Relaxed structures from a DFT study of these cases:
- N on O's site near the interface of amorphous HfO2 on amorphous InGaZn4O7
- N on O's site with added H near the interface of amorphous HfO2 on amorphous InGaZn4O7

They can include metastable forms and reference structures, such as a clean host or a free molecule. Learned potentials proposed many of the starting structures, and made any amorphous part.

A periodic cell (Ga11HHf40In11NO156Zn44, charge +1, net moment 1 μB), relaxed in r2SCAN:
264
Lattice="11 0 0 0 11 0 0 0 26.5684" pbc="T T T"
O 4.406 8.62 0.1
O 2.961 6.481 0.631
O 10.96 7.127 0.563
In 1.497 2.53 0.831
O 6.794 8.984 0.884
O 9.727 9.509 0.886
Zn 0.163 10.802 1.041
Zn 7.343 7.121 1.105
O 6.184 5.556 1.313
Zn 5.899 1.808 1.423
Zn 2.85 8.384 1.362
O 1.317 4.492 1.458
O 1.862 9.976 1.493
O 5.176 10.99 1.513
In 7.998 10.534 1.567
Zn 4.418 6.005 1.922
O 10.87 1.593 2.011
Zn 3.335 0.063 2.148
Zn 10.173 7.948 2.184
O 7.799 1.461 2.303
O 2.641 1.868 2.466
Zn 5.559 9.176 2.46
O 5.398 3.255 2.588
O 8.904 4.133 2.675
Zn 6.931 4.367 2.683
Ga 9.308 2.369 2.755
O 8.426 7.276 2.782
O 4.265 7.828 2.796
Zn 1.476 5.198 3.198
O 3.45 5.462 3.612
O 7.054 9.97 3.564
Zn 0.996 1.838 3.694
In 3.73 3.234 3.731
O 0.112 6.501 3.67
O 10.275 9.17 3.934
O 4.006 10.552 4.002
In 9.033 5.723 4.106
Zn 5.793 0.236 4.374
O 1.712 3.537 4.423
Zn 8.203 8.7 4.447
O 9.959 1.869 4.502
Ga 3.703 7.137 4.473
O 7.084 4.883 4.618
O 2.207 8.331 4.605
Zn 10.13 10.938 4.721
Ga 0.411 7.942 4.786
O 5.019 2.062 5.025
O 1.303 0.313 5.054
Ga 2.743 10.034 5.161
Zn 6.353 3.367 5.455
O 8.252 7.205 5.671
O 5.025 7.383 5.712
Zn 0.991 4.684 5.861
O 10.005 4.943 5.852
Zn 9.527 3.055 6.057
Zn 6.517 6.147 6.077
O 8.831 10.398 6.074
O 2.233 6.036 6.434
O 5.978 10.845 6.39
Ga 1.177 1.322 6.634
O 0.047 7.923 6.587
O 7.755 2.417 6.748
Zn 4.662 1.314 6.755
Zn 5.344 8.985 6.755
O 0.427 2.965 6.928
O 5.343 4.52 6.867
O 3.29 9.506 6.89
Ga 7.65 0.498 6.955
In 9.44 6.554 7.315
O 2.85 1.151 7.419
Zn 3.715 5.34 7.445
Zn 10.11 9.536 7.353
Zn 1.945 7.675 7.572
N 0.065 0.214 7.711
O 7.615 5.529 7.975
In 6.573 3.66 8.4
O 6.322 8.343 8.357
O 5.243 2.016 8.491
Ga 2.699 10.486 8.461
Zn 0.823 4.039 8.55
O 10.582 5.47 8.741
O 7.693 0.258 8.775
O 9.372 8.37 8.779
O 1.401 9.192 8.809
O 2.69 4.15 8.904
O 3.468 6.933 8.876
Zn 3.357 2.36 9.229
Ga 0.265 0.865 9.464
H 9.89 2.909 9.503
Zn 4.63 8.362 9.486
Zn 5.714 0.552 9.639
In 6.74 6.468 9.611
O 4.18 10.257 9.614
O 10.785 2.666 9.785
In 7.673 9.332 9.821
O 2.047 0.837 9.873
O 5.377 4.882 10.036
In 10.907 8.968 10.336
O 7.446 3.119 10.372
Zn 8.165 1.288 10.542
In 3.325 5.524 10.465
Ga 10.269 5.918 10.472
O 10.095 10.961 10.485
O 8.428 6.137 10.894
O 6.052 7.993 10.878
O 4.131 2.078 11.044
O 0.551 7.109 11.006
O 6.84 10.954 11.124
Zn 5.601 3.36 11.371
O 8.941 8.889 11.512
In 3.318 10.976 11.557
Zn 8.372 4.31 11.676
O 10.397 4.528 11.709
Zn 10.706 2.643 11.949
O 1.562 9.775 11.892
O 2.284 4.58 12.056
O 3.714 6.886 12.107
Zn 2.055 7.941 12.165
O 9.049 1.607 12.347
Zn 9.416 10.626 12.325
Zn 2.765 2.66 12.388
Zn 8.3 7.407 12.57
Ga 5.162 7.943 12.62
O 4.699 9.732 12.597
O 1.04 1.786 12.954
Zn 6.356 10.773 12.998
Zn 0.563 5.43 13.07
O 5.135 4.012 13.157
O 6.56 7.017 13.429
O 3.703 0.933 13.464
O 8.149 4.095 13.57
Zn 3.466 5.114 13.61
Zn 1.05 10.842 13.704
O 6.525 1.615 13.8
O 1.393 7.094 13.761
O 9.567 6.633 13.854
O 10.225 9.943 13.916
Ga 8.246 2.275 13.951
Zn 6.448 5.084 14.006
O 7.2 9.577 14.285
O 2.941 3.202 14.377
Zn 10.75 8.085 14.361
O 10.913 4.216 14.584
Zn 4.073 10.256 14.622
Hf 4.79 2.239 14.693
O 4.539 8.195 14.709
O 2.187 9.694 14.857
Hf 1.141 2.67 15.001
O 9.348 1.506 15.206
Hf 9.27 5.226 15.32
O 3.108 5.741 15.432
Hf 2.593 7.698 15.415
Hf 8.77 10.291 15.422
Hf 6.53 7.836 15.548
O 1.006 0.827 15.594
O 7.269 5.878 15.616
O 4.751 0.682 16.022
O 5.097 3.768 16.036
O 8.49 8.316 16.126
O 8.185 3.712 16.198
O 0.666 7.901 16.157
O 7.533 0.458 16.533
O 10.278 9.959 16.674
O 1.835 3.303 16.801
Hf 1.336 10.254 16.88
O 5.385 6.577 17.009
O 5.891 9.107 17.016
Hf 3.381 4.642 17.136
O 9.808 5.984 17.079
O 2.935 8.782 17.158
Hf 8.731 2.05 17.253
Hf 6.611 4.714 17.38
Hf 10.152 7.969 17.508
Hf 5.844 0.077 17.668
O 1.953 0.685 18.089
O 10.246 3.491 18.061
Hf 4.482 7.93 18.191
O 10.174 1.007 18.3
O 7.256 2.893 18.344
O 2.969 6.248 18.313
Hf 0.91 2.292 18.516
O 4.893 4.288 18.495
O 7.699 5.83 18.726
O 0.438 9.302 18.658
O 8.785 8.665 18.923
O 7.51 0.325 18.991
O 4.73 9.891 18.974
O 5.1 1.504 19.202
O 2.317 3.816 19.195
Hf 9.582 5.107 19.172
O 0.2 6.716 19.215
Hf 9.348 10.608 19.584
O 5.632 7.414 19.83
Hf 4.191 3.249 20.087
Hf 1.814 5.673 20.076
Hf 7.214 2.012 20.331
Hf 7.667 7.679 20.282
O 8.651 3.646 20.396
Hf 1.12 8.847 20.438
O 0.63 2.011 20.514
O 2.734 7.564 20.624
O 2.413 10.362 20.605
Hf 4.377 10.997 20.565
O 10.943 4.663 20.754
O 8.984 1.135 20.853
O 8.972 6.395 20.939
O 5.897 3.438 21.107
O 10.873 10.374 21.054
O 3.352 1.701 21.186
O 3.543 4.98 21.2
O 8.345 9.524 21.283
O 6.177 0.531 21.434
Hf 10.014 2.755 21.576
Hf 4.694 7.379 21.673
Hf 1.594 0.782 21.866
O 4.731 9.446 21.875
O 10.958 7.975 22.052
O 6.721 7.972 22.15
O 1.395 5.924 22.319
Hf 10.202 5.899 22.474
O 5.73 5.889 22.649
O 7.841 2.542 22.671
Hf 6.621 10.024 22.693
O 1.689 3.183 22.905
Hf 9.91 9.879 22.863
O 10.834 1.148 22.968
Hf 6.526 4.075 22.979
O 1.587 9.716 23.001
Hf 2.903 4.621 23.131
O 10.288 3.946 23.222
O 8.267 5.489 23.444
O 3.572 7.342 23.362
Hf 1.536 7.694 23.467
O 4.604 3.478 23.622
O 8.291 10.89 23.556
O 2.407 0.969 23.783
O 8.85 8.27 23.782
Hf 7.118 7.084 24.097
O 5.721 0.612 24.241
Hf 0.502 2.477 24.505
O 10.956 6.723 24.491
O 6.075 8.905 24.487
Hf 7.752 1.512 24.641
O 2.449 5.693 24.823
O 10.768 9.7 24.766
Hf 4.068 1.882 24.857
Zn 9.118 4.159 24.914
O 7.167 3.578 24.975
Hf 1.839 10.432 25.002
O 9.531 2.105 25.13
O 5.608 6.119 25.255
O 2.131 8.414 25.294
Hf 3.921 7.162 25.443
O 2.379 2.944 25.542
O 10.966 4.124 25.749
Hf 9.852 8.107 25.652
O 3.659 0.033 25.786
O 8.195 7.003 25.913
O 0.827 0.898 26.048
Hf 5.566 10.196 26.042
O 7.283 0.408 26.312
Zn 5.905 4.406 26.267
O 5.08 2.626 26.397
Hf 1.089 5.658 26.386

A periodic cell (Ga11HHf40In11NO156Zn44, charge +3, net moment 1 μB), relaxed in r2SCAN:
264
Lattice="11 0 0 0 11 0 0 0 26.5684" pbc="T T T"
O 4.37 8.546 0.214
O 10.943 7.108 0.599
In 1.504 2.469 0.826
O 2.837 6.443 0.846
O 9.707 9.513 0.844
O 6.784 8.905 0.944
Zn 0.196 10.743 1.022
Zn 7.385 7.049 1.106
O 6.234 5.492 1.338
Zn 5.896 1.747 1.421
O 1.134 4.404 1.432
Zn 2.845 8.376 1.499
In 7.967 10.492 1.578
O 5.165 10.925 1.568
O 1.847 9.958 1.704
O 10.888 1.52 1.989
Zn 4.526 5.992 1.991
Zn 10.146 8.03 2.121
Zn 3.355 0.057 2.245
O 7.812 1.383 2.388
O 2.631 1.905 2.543
Zn 5.531 9.084 2.512
O 5.424 3.205 2.585
O 8.94 4.05 2.662
Zn 6.974 4.289 2.702
Zn 1.768 5.604 2.687
Ga 9.341 2.29 2.76
O 8.544 7.137 2.781
O 4.259 7.717 2.936
O 3.465 5.293 3.618
O 7.079 9.844 3.594
Zn 1.011 1.725 3.655
In 3.825 3.137 3.83
O 0.365 6.225 3.918
O 10.32 9.058 3.924
In 9.18 5.563 4.11
O 4.062 10.585 4.094
Zn 8.209 8.496 4.314
Zn 5.911 0.156 4.434
O 10.091 1.839 4.488
O 7.196 4.847 4.637
O 2.244 8.328 4.615
Ga 3.683 6.975 4.654
Zn 10.281 10.874 4.716
Ga 0.474 7.879 4.776
O 5.212 1.993 5.031
O 1.309 0.23 5.139
O 1.947 3.083 5.068
Ga 2.778 10.006 5.195
Zn 6.501 3.323 5.48
Zn 1.127 4.915 5.481
O 8.467 7.102 5.632
O 5.16 7.376 5.696
O 10.207 4.703 5.915
O 2.541 6.1 6.117
Zn 6.582 6.108 6.065
O 8.973 10.513 6.071
Zn 9.668 2.828 6.183
Ga 1.599 1.709 6.298
O 6.129 10.796 6.501
O 0.167 7.788 6.609
Zn 4.873 1.306 6.783
O 7.816 2.41 6.809
O 5.346 4.475 6.831
Zn 5.364 8.951 6.793
O 3.305 9.436 6.935
Ga 7.777 0.516 7.05
Zn 9.818 9.223 7.128
O 3.022 1.133 7.28
In 9.522 6.326 7.299
O 0.225 2.179 7.412
Zn 2.085 7.691 7.366
Zn 3.719 5.286 7.458
O 7.605 5.559 7.937
O 0.336 10.398 7.964
In 6.577 3.744 8.417
Ga 2.838 10.611 8.446
O 5.276 2.085 8.515
O 6.187 8.374 8.453
O 9.139 8.185 8.619
N 1.201 9.515 8.632
Zn 0.54 3.721 8.695
O 3.339 6.978 8.73
O 8.219 0.242 8.813
O 2.507 4.185 8.839
O 10.677 5.418 8.762
Ga 0.242 0.963 9.228
Zn 3.326 2.474 9.17
In 6.818 6.57 9.604
O 2.066 0.978 9.68
Zn 4.511 8.323 9.704
O 4.21 10.316 9.689
In 7.432 9.505 9.832
Zn 5.592 0.919 9.949
O 10.404 2.463 9.87
O 5.307 5.05 9.975
In 10.534 8.788 10.048
Zn 8.365 1.558 10.346
O 7.343 3.258 10.414
In 3.218 5.622 10.38
Ga 10.338 5.851 10.487
O 10.714 10.784 10.608
O 8.504 6.152 10.881
O 0.534 7.202 10.89
O 4.154 2.192 11.004
O 6.198 8.072 10.96
O 6.887 0.191 11.079
Zn 5.578 3.591 11.372
O 8.847 8.994 11.391
H 0.994 10.405 11.408
O 3.696 7.443 11.514
In 3.467 0.125 11.594
Zn 8.461 4.328 11.678
O 10.53 4.534 11.748
Zn 10.783 2.57 11.791
Zn 1.941 8.061 12.024
O 1.714 10.03 12.015
O 2.454 4.749 12.135
Zn 9.473 10.687 12.184
O 9.068 1.61 12.279
Zn 2.782 2.758 12.448
Zn 8.25 7.48 12.519
Ga 5.138 8.045 12.626
O 4.805 9.878 12.649
O 1.056 1.907 13.017
Zn 6.482 10.864 12.984
Zn 0.6 5.485 13.125
O 5.157 4.07 13.194
O 6.517 7.026 13.406
O 3.731 1.069 13.459
O 8.219 4.132 13.567
O 1.442 7.205 13.647
O 6.575 1.665 13.838
Zn 3.519 5.057 13.811
O 9.541 6.708 13.823
O 10.248 10.003 13.82
Zn 1.006 0.01 13.876
Ga 8.309 2.304 13.887
Zn 6.523 5.111 14
O 7.253 9.573 14.223
Zn 10.743 8.148 14.306
O 2.959 3.245 14.452
O 4.501 8.183 14.593
Zn 4.09 10.32 14.619
Hf 4.844 2.277 14.734
O 10.963 4.361 14.661
O 2.196 9.8 14.914
Hf 1.14 2.779 15.063
O 9.37 1.54 15.173
Hf 9.289 5.324 15.359
Hf 2.551 7.763 15.389
Hf 8.791 10.328 15.368
O 3.064 5.81 15.51
Hf 6.533 7.857 15.513
O 7.283 5.919 15.624
O 1.002 0.943 15.693
O 4.777 0.7 16.011
O 5.104 3.824 16.047
O 0.628 7.809 16.081
O 8.483 8.355 16.117
O 8.235 3.779 16.213
O 7.577 0.449 16.535
O 10.343 9.957 16.549
O 1.841 3.384 16.86
O 5.847 9.122 16.939
Hf 1.369 10.325 16.944
O 5.375 6.572 17.002
Hf 8.767 2.08 17.217
Hf 3.39 4.703 17.222
O 9.803 6.026 17.166
O 2.901 8.768 17.169
Hf 6.614 4.704 17.386
Hf 10.139 8.03 17.468
Hf 5.871 0.074 17.67
O 2.005 0.742 18.134
O 10.244 3.5 18.078
Hf 4.487 7.92 18.185
O 10.173 0.993 18.278
O 7.247 2.835 18.302
O 3.01 6.277 18.43
Hf 0.911 2.324 18.545
O 4.904 4.258 18.528
O 0.379 9.375 18.62
O 7.663 5.798 18.757
O 8.774 8.636 18.921
O 7.486 0.252 19.007
O 4.758 9.868 18.953
O 5.104 1.478 19.217
Hf 9.545 5.102 19.209
O 2.32 3.821 19.252
O 0.3 6.843 19.35
Hf 9.35 10.588 19.568
O 5.603 7.406 19.855
Hf 4.183 3.21 20.116
Hf 1.816 5.653 20.181
Hf 7.188 1.954 20.31
Hf 7.646 7.674 20.306
O 8.633 3.603 20.376
Hf 1.049 8.739 20.394
O 0.611 1.98 20.525
O 2.385 10.283 20.543
Hf 4.346 10.937 20.555
O 8.962 1.086 20.85
O 10.925 4.662 20.759
O 2.68 7.534 20.799
O 8.955 6.375 20.953
O 10.858 10.303 21.049
O 5.898 3.386 21.121
O 3.324 1.64 21.173
O 3.572 4.971 21.255
O 8.327 9.482 21.289
O 6.148 0.485 21.439
Hf 9.983 2.707 21.578
Hf 4.676 7.323 21.709
Hf 1.577 0.688 21.827
O 4.682 9.402 21.898
O 10.936 7.933 22.082
O 6.691 7.947 22.186
O 1.379 5.86 22.394
Hf 10.184 5.864 22.5
O 7.857 2.488 22.689
O 5.745 5.843 22.704
Hf 6.551 10.002 22.731
Hf 9.854 9.824 22.838
O 10.831 1.094 22.949
O 1.715 3.19 22.953
Hf 6.533 4.016 22.985
O 1.649 9.673 22.974
O 10.278 3.891 23.209
Hf 2.939 4.607 23.195
O 3.579 7.211 23.436
Hf 1.557 7.682 23.436
O 8.265 5.438 23.467
O 4.617 3.418 23.641
O 8.255 10.82 23.585
O 2.394 0.935 23.759
O 8.837 8.198 23.784
Hf 7.083 7.03 24.116
O 5.702 0.533 24.246
Hf 0.508 2.413 24.478
O 10.981 6.678 24.526
O 6.034 8.841 24.542
Hf 7.744 1.455 24.659
O 10.783 9.634 24.716
Hf 4.061 1.818 24.853
Zn 9.093 4.081 24.894
O 7.151 3.518 24.989
O 2.494 5.58 24.969
Hf 1.84 10.385 24.955
O 9.529 2.02 25.124
O 5.572 6.084 25.322
O 2.14 8.368 25.29
Hf 3.868 7.094 25.537
O 2.372 2.859 25.557
Hf 9.846 8.071 25.626
O 10.926 4.059 25.707
O 3.644 10.958 25.792
O 8.198 6.958 25.916
O 0.839 0.82 26.044
Hf 5.533 10.121 26.084
Zn 5.884 4.345 26.278
Hf 0.986 5.599 26.335
O 7.222 0.377 26.354
O 5.059 2.564 26.405

A periodic cell (Ga11HHf40In11NO156Zn44, charge +1, net moment 1 μB), relaxed in r2SCAN:
264
Lattice="11 0 0 0 11 0 0 0 26.5684" pbc="T T T"
O 4.38 8.612 0.143
O 10.931 7.113 0.579
O 2.936 6.474 0.663
In 1.464 2.524 0.827
O 6.766 8.954 0.93
O 9.702 9.495 0.9
Zn 0.148 10.785 1.036
Zn 7.327 7.113 1.124
O 6.177 5.559 1.343
Zn 5.886 1.798 1.417
Zn 2.827 8.37 1.416
O 1.261 4.479 1.471
O 1.834 9.962 1.534
O 5.157 10.982 1.514
In 7.965 10.517 1.571
O 10.856 1.565 2.019
Zn 4.416 6.04 1.953
Zn 3.312 0.07 2.137
Zn 10.175 7.966 2.182
O 7.77 1.432 2.325
O 2.628 1.881 2.461
Zn 5.501 9.164 2.492
O 5.414 3.235 2.609
O 8.876 4.079 2.588
Zn 6.904 4.379 2.715
Ga 9.29 2.317 2.75
O 8.443 7.25 2.893
O 4.212 7.817 2.869
Zn 1.525 5.175 3.196
O 3.475 5.425 3.622
O 0.147 6.494 3.645
O 7.018 9.963 3.564
Zn 0.987 1.859 3.692
In 3.736 3.21 3.743
O 10.248 9.166 3.945
In 9.164 5.591 3.979
O 3.991 10.602 4
Zn 5.792 0.26 4.37
O 1.715 3.54 4.445
Zn 8.23 8.726 4.385
O 9.945 1.905 4.508
Ga 3.618 7.076 4.575
O 2.176 8.366 4.596
O 7.189 4.947 4.656
Ga 0.404 7.94 4.779
Zn 10.16 10.959 4.757
O 1.276 0.334 5.047
O 5.055 2.091 5.034
Ga 2.725 10.062 5.142
Zn 6.408 3.384 5.452
O 5.015 7.394 5.721
O 9.996 5.024 5.846
Zn 1.045 4.694 5.922
O 8.018 7.541 6.011
Zn 9.547 3.082 6.101
Zn 6.421 6.094 6.118
O 8.851 10.407 6.08
O 2.341 6.104 6.288
O 5.988 10.862 6.378
Ga 1.178 1.359 6.634
O 0.015 7.889 6.568
O 7.763 2.44 6.73
H 7.643 8.117 6.711
Zn 5.28 9.025 6.743
Zn 4.676 1.337 6.761
Ga 7.663 0.516 6.941
O 0.427 3.014 6.911
O 5.337 4.503 6.864
O 3.279 9.527 6.867
O 2.856 1.172 7.387
In 9.493 6.522 7.395
Zn 10.162 9.55 7.374
Zn 3.688 5.308 7.479
Zn 1.983 7.683 7.551
N 0.092 0.233 7.709
O 7.631 5.524 7.962
O 6.388 8.36 8.285
In 6.581 3.657 8.426
O 5.241 2.025 8.499
Ga 2.698 10.5 8.461
Zn 0.672 3.855 8.738
O 7.718 0.283 8.752
O 10.714 5.532 8.76
O 3.485 6.93 8.831
O 9.382 8.366 8.757
O 1.419 9.166 8.773
O 2.624 4.159 8.88
Zn 3.337 2.377 9.224
Zn 4.665 8.361 9.432
Ga 0.249 0.923 9.472
In 6.774 6.46 9.624
O 4.22 10.255 9.573
Zn 5.756 0.574 9.651
O 2.07 0.794 9.84
O 10.69 2.6 9.837
In 7.711 9.362 9.824
O 5.361 4.908 10.008
In 10.949 8.967 10.33
Zn 8.292 1.367 10.446
O 7.383 3.133 10.404
In 3.301 5.533 10.448
O 10.113 10.899 10.447
Ga 10.323 5.913 10.495
O 6.078 8.02 10.825
O 8.464 6.117 10.88
O 4.11 2.101 11.037
O 0.592 7.128 11.019
O 6.92 0.002 11.106
Zn 5.595 3.373 11.373
O 8.955 8.867 11.507
In 3.341 10.987 11.534
Zn 8.438 4.267 11.651
O 10.445 4.556 11.748
Zn 10.776 2.626 11.801
O 1.593 9.795 11.898
O 2.314 4.598 12.072
O 3.735 6.921 12.054
Zn 2.082 7.961 12.172
O 9.083 1.617 12.316
Zn 9.409 10.635 12.285
Zn 2.763 2.667 12.398
Zn 8.328 7.389 12.562
Ga 5.185 7.961 12.577
O 4.737 9.75 12.566
O 1.039 1.815 12.972
Zn 6.389 10.798 12.963
Zn 0.582 5.439 13.106
O 5.151 4.024 13.163
O 6.568 7.029 13.399
O 3.727 0.94 13.454
O 8.185 4.112 13.566
Zn 3.49 5.108 13.626
Zn 1.054 10.865 13.693
O 6.548 1.627 13.797
O 1.406 7.115 13.765
Ga 8.278 2.284 13.895
O 9.575 6.658 13.88
O 10.224 9.968 13.891
Zn 6.487 5.094 13.981
Zn 10.762 8.12 14.347
O 7.185 9.591 14.282
O 2.956 3.204 14.391
O 10.936 4.26 14.643
Zn 4.085 10.265 14.603
Hf 4.81 2.239 14.691
O 4.537 8.21 14.697
O 2.192 9.717 14.865
Hf 1.143 2.685 14.995
O 9.335 1.527 15.197
Hf 9.283 5.256 15.346
O 3.113 5.755 15.435
Hf 2.595 7.715 15.416
Hf 8.761 10.32 15.392
Hf 6.523 7.85 15.53
O 0.999 0.848 15.605
O 7.268 5.898 15.609
O 4.764 0.685 16.019
O 5.104 3.77 16.039
O 8.482 8.341 16.12
O 8.195 3.752 16.225
O 0.663 7.922 16.158
O 7.54 0.461 16.547
O 10.27 9.985 16.636
O 1.842 3.309 16.812
Hf 1.33 10.269 16.874
O 5.378 6.567 17.011
O 5.884 9.1 17.012
Hf 3.387 4.641 17.13
O 9.817 6.015 17.124
Hf 8.734 2.067 17.234
O 2.923 8.776 17.174
Hf 6.602 4.713 17.377
Hf 10.122 8.016 17.482
Hf 5.846 0.069 17.67
O 1.952 0.691 18.094
O 10.248 3.506 18.071
Hf 4.477 7.919 18.193
O 10.156 1.019 18.3
O 7.243 2.862 18.335
O 2.971 6.233 18.327
Hf 0.909 2.297 18.518
O 4.886 4.268 18.503
O 0.371 9.361 18.648
O 7.684 5.812 18.741
O 8.766 8.655 18.929
O 7.49 0.283 19.012
O 4.73 9.876 18.972
O 5.09 1.488 19.213
O 2.309 3.799 19.224
Hf 9.565 5.105 19.187
O 0.257 6.807 19.308
Hf 9.35 10.601 19.573
O 5.625 7.406 19.841
Hf 4.182 3.225 20.091
Hf 1.829 5.664 20.093
Hf 7.198 1.982 20.321
Hf 7.654 7.676 20.296
O 8.64 3.628 20.388
Hf 1.068 8.773 20.397
O 0.619 1.987 20.519
O 2.732 7.554 20.643
O 2.389 10.306 20.587
Hf 4.351 10.964 20.563
O 10.934 4.66 20.752
O 8.972 1.113 20.856
O 8.963 6.386 20.947
O 5.89 3.412 21.115
O 10.863 10.334 21.057
O 3.326 1.665 21.184
O 3.56 4.987 21.21
O 8.334 9.506 21.297
O 6.155 0.51 21.44
Hf 10.003 2.733 21.571
Hf 4.679 7.357 21.68
Hf 1.575 0.723 21.846
O 4.708 9.426 21.888
O 10.939 7.963 22.075
O 6.704 7.959 22.168
O 1.39 5.918 22.331
Hf 10.202 5.881 22.474
O 7.842 2.521 22.683
O 5.725 5.872 22.679
Hf 6.591 10.014 22.707
O 1.704 3.215 22.931
Hf 9.882 9.86 22.857
O 10.826 1.132 22.959
Hf 6.524 4.052 22.981
O 1.594 9.708 23.015
Hf 2.924 4.641 23.147
O 10.285 3.925 23.217
O 3.562 7.307 23.378
O 8.265 5.474 23.458
Hf 1.529 7.691 23.469
O 4.606 3.462 23.631
O 8.27 10.869 23.568
O 2.372 0.974 23.783
O 8.827 8.25 23.798
Hf 7.098 7.062 24.108
O 5.705 0.589 24.25
Hf 0.512 2.464 24.486
O 10.953 6.71 24.506
O 6.043 8.878 24.511
Hf 7.748 1.497 24.647
O 10.752 9.684 24.766
Hf 4.051 1.871 24.857
Zn 9.116 4.134 24.91
O 2.449 5.676 24.857
O 7.157 3.563 24.985
Hf 1.82 10.423 24.998
O 9.528 2.087 25.126
O 5.59 6.112 25.289
O 2.121 8.406 25.301
Hf 3.901 7.158 25.471
O 2.376 2.921 25.558
Hf 9.838 8.09 25.647
O 10.967 4.104 25.748
O 3.64 0.018 25.785
O 8.179 6.993 25.939
O 0.812 0.882 26.056
Hf 5.54 10.18 26.053
O 7.264 0.385 26.32
Zn 5.891 4.398 26.274
O 5.066 2.619 26.402
Hf 1.07 5.65 26.393
